Relaxed structures from a DFT study of Sn on Si's site at the extrinsic stacking fault on (111) in SiC (F-43m)

They can include metastable forms and reference structures, such as a clean host or a free molecule. Learned potentials proposed many of the starting structures, and made any amorphous part.

A guest at one site (C120Si119Sn), relaxed in r2SCAN:
240
Lattice="9.2414 -5.3355 0 0 10.671 0 0 0 25.1666" pbc="T T T"
C 3.081 -0.189 1.809
C 1.377 2.762 1.809
C 4.784 2.762 1.809
C 7.672 -2.657 1.875
C 0.008 0.005 1.877
C 6.154 0.005 1.877
C 9.218 0.021 1.875
C 7.731 2.678 1.875
C 3.081 5.327 1.877
C 6.185 5.356 1.875
C 1.534 7.973 1.875
C 4.627 7.973 1.875
Si 6.161 -3.557 2.505
Si 9.197 -3.546 2.5
Si 4.633 -0.933 2.5
Si 7.693 -0.884 2.506
Sn 3.081 1.779 2.508
Si 6.205 1.79 2.5
Si 1.509 4.479 2.5
Si 4.653 4.479 2.5
Si 7.71 4.451 2.506
Si 0 7.114 2.505
Si 3.081 7.104 2.506
Si 1.528 9.738 2.5
C 6.161 -3.557 4.398
C 1.541 -0.888 4.396
C 4.62 -0.888 4.396
C 7.701 -0.889 4.396
C 0.001 1.779 4.396
C 6.16 1.779 4.396
C 1.541 4.445 4.396
C 4.62 4.445 4.396
C 7.702 4.447 4.396
C 0 7.114 4.398
C 3.081 7.113 4.396
C 3.081 1.779 4.6
Si 7.701 -4.447 5.027
Si 3.081 -1.779 5.026
Si 6.162 -1.779 5.027
Si 7.702 0.889 5.027
Si 0 3.557 5.026
Si 6.162 3.557 5.026
Si 1.541 6.226 5.027
Si 4.621 6.226 5.027
Si -0.001 8.892 5.027
Si 1.524 0.88 5.071
Si 4.637 0.88 5.071
Si 3.081 3.576 5.071
C 3.081 -1.777 6.915
C 6.163 -1.779 6.916
C 1.526 0.881 6.948
C 4.636 0.881 6.948
C 7.703 0.888 6.916
C 0.001 3.557 6.915
C 3.081 3.574 6.948
C 6.16 3.557 6.915
C 9.239 3.557 6.916
C 1.541 6.227 6.916
C 4.62 6.227 6.916
C 7.7 6.223 6.916
Si 4.622 -2.666 7.543
Si 7.702 -2.669 7.543
Si 7.7 2.666 7.543
Si 0.002 5.336 7.543
Si 6.159 5.336 7.543
Si 1.54 8.005 7.543
Si 3.081 -0.002 7.554
Si 6.17 -0.005 7.558
Si 1.538 2.669 7.554
Si 4.623 2.669 7.554
Si 3.081 5.346 7.558
Si 9.233 5.331 7.558
C 4.621 -2.666 9.43
C 7.702 -2.669 9.43
C 3.081 -0.001 9.438
C 6.167 -0.003 9.44
C 1.539 2.669 9.438
C 4.622 2.669 9.438
C 7.7 2.667 9.43
C 0.001 5.335 9.43
C 3.081 5.342 9.44
C 6.16 5.335 9.43
C 9.236 5.332 9.44
C 1.54 8.005 9.43
Si 6.161 -3.557 10.062
Si 9.24 -3.558 10.066
Si 4.623 -0.89 10.066
Si 7.705 -0.891 10.066
Si 3.081 1.779 10.066
Si 6.163 1.777 10.066
Si 1.541 4.448 10.066
Si 4.62 4.448 10.066
Si 7.698 4.444 10.066
Si 0 7.114 10.062
Si 3.081 7.118 10.066
Si 1.539 9.781 10.066
C 6.161 -3.557 11.954
C 1.54 -0.889 11.956
C 4.622 -0.889 11.956
C 7.703 -0.89 11.956
C 0 1.778 11.956
C 3.081 1.779 11.956
C 6.162 1.778 11.956
C 1.541 4.447 11.956
C 4.621 4.447 11.956
C 7.699 4.445 11.956
C 0 7.114 11.954
C 3.081 7.116 11.956
Si 4.621 -2.667 12.58
Si 7.701 -2.668 12.58
Si -0.001 0 12.579
Si 3.081 0 12.579
Si 6.162 0 12.579
Si 1.54 2.668 12.579
Si 4.621 2.668 12.579
Si 7.701 2.667 12.58
Si 0.001 5.336 12.58
Si 3.081 5.337 12.579
Si 6.161 5.336 12.58
Si 1.54 8.004 12.58
C 4.621 -2.668 14.464
C 7.701 -2.668 14.464
C 0 0 14.464
C 3.081 0 14.464
C 6.161 0 14.464
C 1.54 2.668 14.464
C 4.621 2.668 14.464
C 7.702 2.668 14.464
C 0 5.336 14.464
C 3.081 5.336 14.464
C 6.161 5.336 14.464
C 1.54 8.003 14.464
Si 7.701 -4.446 15.095
Si 3.081 -1.779 15.095
Si 6.161 -1.778 15.095
Si 1.541 0.889 15.094
Si 4.621 0.889 15.094
Si 7.702 0.889 15.095
Si 0 3.557 15.095
Si 3.081 3.557 15.094
Si 6.161 3.557 15.095
Si 1.54 6.225 15.095
Si 4.621 6.225 15.095
Si 0 8.893 15.095
C 7.701 -4.446 16.986
C 3.081 -1.778 16.986
C 6.161 -1.778 16.986
C 1.541 0.89 16.985
C 4.621 0.89 16.985
C 7.701 0.889 16.986
C 0 3.557 16.986
C 3.081 3.557 16.984
C 6.161 3.557 16.986
C 1.54 6.225 16.986
C 4.621 6.225 16.986
C 0 8.893 16.986
Si 4.621 -2.668 17.61
Si 7.701 -2.668 17.61
Si 0.001 0.001 17.608
Si 3.081 0 17.609
Si 6.16 0.001 17.608
Si 1.541 2.668 17.609
Si 4.621 2.668 17.609
Si 7.702 2.668 17.61
Si 0 5.336 17.61
Si 3.081 5.335 17.608
Si 6.161 5.336 17.61
Si 1.54 8.003 17.61
C 4.621 -2.668 19.495
C 7.701 -2.667 19.495
C 0.002 0.001 19.492
C 3.081 0 19.495
C 6.159 0.001 19.492
C 1.541 2.668 19.495
C 4.621 2.668 19.495
C 7.702 2.668 19.495
C 0 5.336 19.495
C 3.081 5.334 19.492
C 6.162 5.336 19.495
C 1.541 8.003 19.495
Si 6.161 -3.557 20.123
Si 1.541 -0.889 20.12
Si 4.621 -0.889 20.12
Si 7.698 -0.887 20.119
Si 0.001 1.779 20.12
Si 3.081 1.779 20.122
Si 6.161 1.779 20.12
Si 1.541 4.446 20.12
Si 4.621 4.446 20.12
Si 7.705 4.448 20.119
Si 0 7.114 20.123
Si 3.081 7.11 20.118
C 6.161 -3.557 22.011
C 1.542 -0.889 22.007
C 4.619 -0.889 22.007
C 7.694 -0.885 22.002
C 0.001 1.78 22.007
C 3.081 1.779 22.009
C 6.161 1.78 22.007
C 1.539 4.445 22.007
C 4.622 4.445 22.007
C 7.709 4.451 22.002
C 0 7.114 22.01
C 3.081 7.106 22.002
Si 7.704 -4.444 22.635
Si 6.158 -1.777 22.635
Si 9.232 -1.773 22.623
Si 1.541 0.89 22.635
Si 4.621 0.89 22.635
Si 7.699 0.892 22.635
Si 3.081 3.557 22.635
Si 6.171 3.563 22.623
Si 1.54 6.222 22.635
Si 4.621 6.222 22.635
Si 0.003 8.894 22.635
Si 3.081 8.881 22.623
C 7.706 -4.441 24.524
C 6.154 -1.777 24.524
C 9.22 -1.766 24.498
C 1.542 0.89 24.525
C 4.619 0.89 24.525
C 7.697 0.894 24.524
C 3.081 3.555 24.525
C 6.183 3.57 24.498
C 1.539 6.218 24.524
C 4.623 6.218 24.524
C 0.007 8.894 24.524
C 3.081 8.868 24.498
Si 7.693 -2.662 25.15
Si 3.081 -0.036 25.121
Si 9.233 0.004 25.15
Si 1.509 2.686 25.121
Si 4.652 2.686 25.121
Si 7.709 2.673 25.15
Si 6.17 5.34 25.15
Si 1.541 7.994 25.15
Si 4.62 7.994 25.15
Si 0.003 0.002 25.153
Si 6.158 0.002 25.154
Si 3.081 5.332 25.153

A guest at one site (C120Si119Sn), relaxed in r2SCAN:
240
Lattice="9.2414 -5.3355 0 0 10.671 0 0 0 25.1666" pbc="T T T"
C 4.62 -2.667 1.881
C 7.702 -2.669 1.88
C 3.079 0 1.881
C 6.161 0 1.882
C 1.54 2.667 1.881
C 4.621 2.668 1.881
C 7.702 2.669 1.881
C 0 5.335 1.881
C 3.081 5.336 1.882
C 6.162 5.336 1.881
C 1.54 8.005 1.881
C 0 0 2.085
Si 6.161 -3.557 2.51
Si 4.622 -0.89 2.511
Si 7.701 -0.888 2.511
Si 3.081 1.779 2.51
Si 6.16 1.778 2.511
Si 1.54 4.447 2.511
Si 4.62 4.446 2.511
Si 0 7.114 2.51
Si 3.081 7.114 2.511
Si 1.557 -0.898 2.556
Si 0 1.798 2.556
Si 7.685 4.437 2.556
C 6.162 -3.557 4.4
C 1.555 -0.898 4.432
C 4.622 -0.891 4.401
C 7.702 -0.887 4.401
C 0 1.796 4.432
C 3.08 1.778 4.4
C 6.159 1.778 4.401
C 1.539 4.448 4.401
C 4.619 4.445 4.401
C 7.686 4.438 4.432
C 0 7.115 4.4
C 3.083 7.114 4.401
Si 7.699 -4.445 5.039
Si 3.089 -1.783 5.043
Si 6.163 -1.778 5.027
Si 1.542 0.891 5.039
Si 4.62 0.888 5.028
Si 7.7 0.891 5.028
Si 0 3.567 5.043
Si 3.079 3.557 5.028
Si 6.152 3.552 5.043
Si 1.541 6.227 5.028
Si 4.622 6.223 5.028
Si 0 8.89 5.039
C 7.7 -4.445 6.923
C 3.086 -1.782 6.926
C 6.162 -1.779 6.916
C 1.541 0.89 6.923
C 4.62 0.889 6.916
C 7.701 0.891 6.916
C 0 3.564 6.926
C 3.079 3.557 6.916
C 6.155 3.554 6.926
C 1.541 6.226 6.916
C 4.622 6.224 6.916
C 0 8.891 6.923
Si 4.624 -2.67 7.546
Si 7.702 -2.666 7.546
Si 0 0 7.546
Si 3.082 -0.001 7.546
Si 6.161 0 7.542
Si 1.54 2.67 7.546
Si 4.617 2.666 7.546
Si 7.699 2.667 7.546
Si 0 5.34 7.546
Si 3.081 5.336 7.542
Si 6.16 5.334 7.546
Si 1.542 8.003 7.546
C 4.623 -2.669 9.431
C 7.701 -2.667 9.431
C 0 0 9.431
C 3.081 0 9.431
C 6.161 0 9.428
C 1.54 2.669 9.431
C 4.619 2.667 9.431
C 7.701 2.668 9.431
C 0 5.338 9.431
C 3.081 5.336 9.428
C 6.16 5.335 9.431
C 1.541 8.003 9.431
Si 6.162 -3.557 10.062
Si 1.541 -0.889 10.061
Si 4.622 -0.89 10.06
Si 7.701 -0.888 10.06
Si 0 1.779 10.061
Si 3.08 1.778 10.062
Si 6.16 1.778 10.06
Si 1.54 4.447 10.06
Si 4.62 4.446 10.06
Si 7.701 4.446 10.061
Si 0 7.115 10.062
Si 3.081 7.114 10.06
C 6.161 -3.557 11.952
C 1.54 -0.889 11.952
C 4.621 -0.889 11.952
C 7.701 -0.889 11.952
C 0 1.779 11.952
C 3.08 1.779 11.952
C 6.161 1.779 11.952
C 1.54 4.447 11.952
C 4.62 4.446 11.952
C 7.701 4.446 11.952
C 0 7.115 11.952
C 3.081 7.114 11.952
Si 4.621 -2.668 12.575
Si 7.701 -2.667 12.575
Si 0 0 12.575
Si 3.081 0 12.575
Si 6.161 0 12.575
Si 1.54 2.668 12.575
Si 4.62 2.668 12.575
Si 7.701 2.668 12.575
Si 0 5.336 12.575
Si 3.08 5.336 12.575
Si 6.161 5.336 12.575
Si 1.54 8.003 12.575
C 4.621 -2.667 14.46
C 7.701 -2.668 14.46
C 0 0 14.46
C 3.081 0.001 14.46
C 6.161 0 14.46
C 1.541 2.668 14.46
C 4.621 2.668 14.46
C 7.701 2.668 14.46
C 0 5.336 14.46
C 3.081 5.336 14.46
C 6.161 5.336 14.46
C 1.54 8.003 14.46
Si 7.701 -4.446 15.091
Si 3.08 -1.778 15.09
Si 6.161 -1.778 15.091
Si 1.54 0.889 15.091
Si 4.621 0.889 15.091
Si 7.701 0.889 15.091
Si 0 3.557 15.09
Si 3.081 3.557 15.091
Si 6.162 3.558 15.09
Si 1.54 6.225 15.091
Si 4.621 6.225 15.091
Si 0 8.893 15.091
C 7.701 -4.446 16.982
C 3.079 -1.777 16.979
C 6.161 -1.778 16.983
C 1.54 0.889 16.982
C 4.621 0.89 16.983
C 7.701 0.889 16.983
C 0 3.555 16.979
C 3.081 3.557 16.983
C 6.163 3.558 16.979
C 1.54 6.225 16.983
C 4.62 6.225 16.983
C 0 8.893 16.982
Si 4.618 -2.666 17.604
Si 7.701 -2.668 17.606
Si 0 0 17.607
Si 3.08 0 17.606
Si 6.161 0 17.608
Si 1.54 2.668 17.606
Si 4.624 2.67 17.604
Si 7.701 2.668 17.606
Si 0 5.332 17.604
Si 3.081 5.336 17.608
Si 6.161 5.336 17.606
Si 1.54 8.004 17.606
C 4.614 -2.663 19.486
C 7.7 -2.669 19.491
C 0 0 19.493
C 3.08 0.002 19.491
C 6.161 0 19.495
C 1.542 2.667 19.491
C 4.628 2.672 19.486
C 7.703 2.668 19.491
C 0 5.327 19.486
C 3.081 5.336 19.495
C 6.162 5.337 19.491
C 1.539 8.003 19.491
Si 6.151 -3.551 20.108
Si 1.54 -0.889 20.12
Si 4.618 -0.887 20.12
Si 7.701 -0.892 20.12
Si 0 1.778 20.12
Si 3.091 1.785 20.108
Si 6.164 1.78 20.12
Si 1.541 4.443 20.12
Si 4.623 4.449 20.12
Si 7.702 4.447 20.12
Si 0 7.103 20.108
Si 3.077 7.116 20.12
C 6.14 -3.544 21.983
C 1.538 -0.888 22.01
C 4.616 -0.884 22.008
C 7.699 -0.896 22.008
C 0 1.776 22.01
C 3.102 1.791 21.983
C 6.168 1.78 22.008
C 1.542 4.44 22.008
C 7.703 4.448 22.01
C 4.626 4.452 22.008
C 0 7.089 21.983
C 3.074 7.116 22.008
Si 7.67 -4.428 22.606
Si 3.078 -1.777 22.638
Si 6.152 -1.774 22.634
Si 1.571 0.907 22.606
Si 4.629 0.895 22.634
Si 7.702 0.88 22.634
Si 0 3.554 22.638
Si 3.089 3.562 22.634
Si 6.164 3.559 22.638
Si 1.54 6.215 22.634
Si 4.613 6.23 22.634
Si 0 8.857 22.606
C 7.538 -4.352 24.46
C 3.073 -1.774 24.529
C 6.137 -1.758 24.526
C 4.65 0.9 24.526
C 7.695 0.859 24.526
C 1.704 0.984 24.46
C 0 3.548 24.529
C 3.104 3.578 24.526
C 6.169 3.562 24.529
C 1.546 6.194 24.526
C 4.591 6.235 24.526
C 0 8.704 24.46
Si 4.612 -2.662 25.157
Si 7.67 -2.635 25.151
Sn 0 0 25.159
Si 3.125 0.011 25.151
Si 6.161 0 25.156
Si 7.689 2.624 25.151
Si 1.572 2.701 25.151
Si 4.63 2.673 25.157
Si 0 5.326 25.157
Si 3.081 5.336 25.156
Si 6.117 5.347 25.151
Si 1.553 7.96 25.151
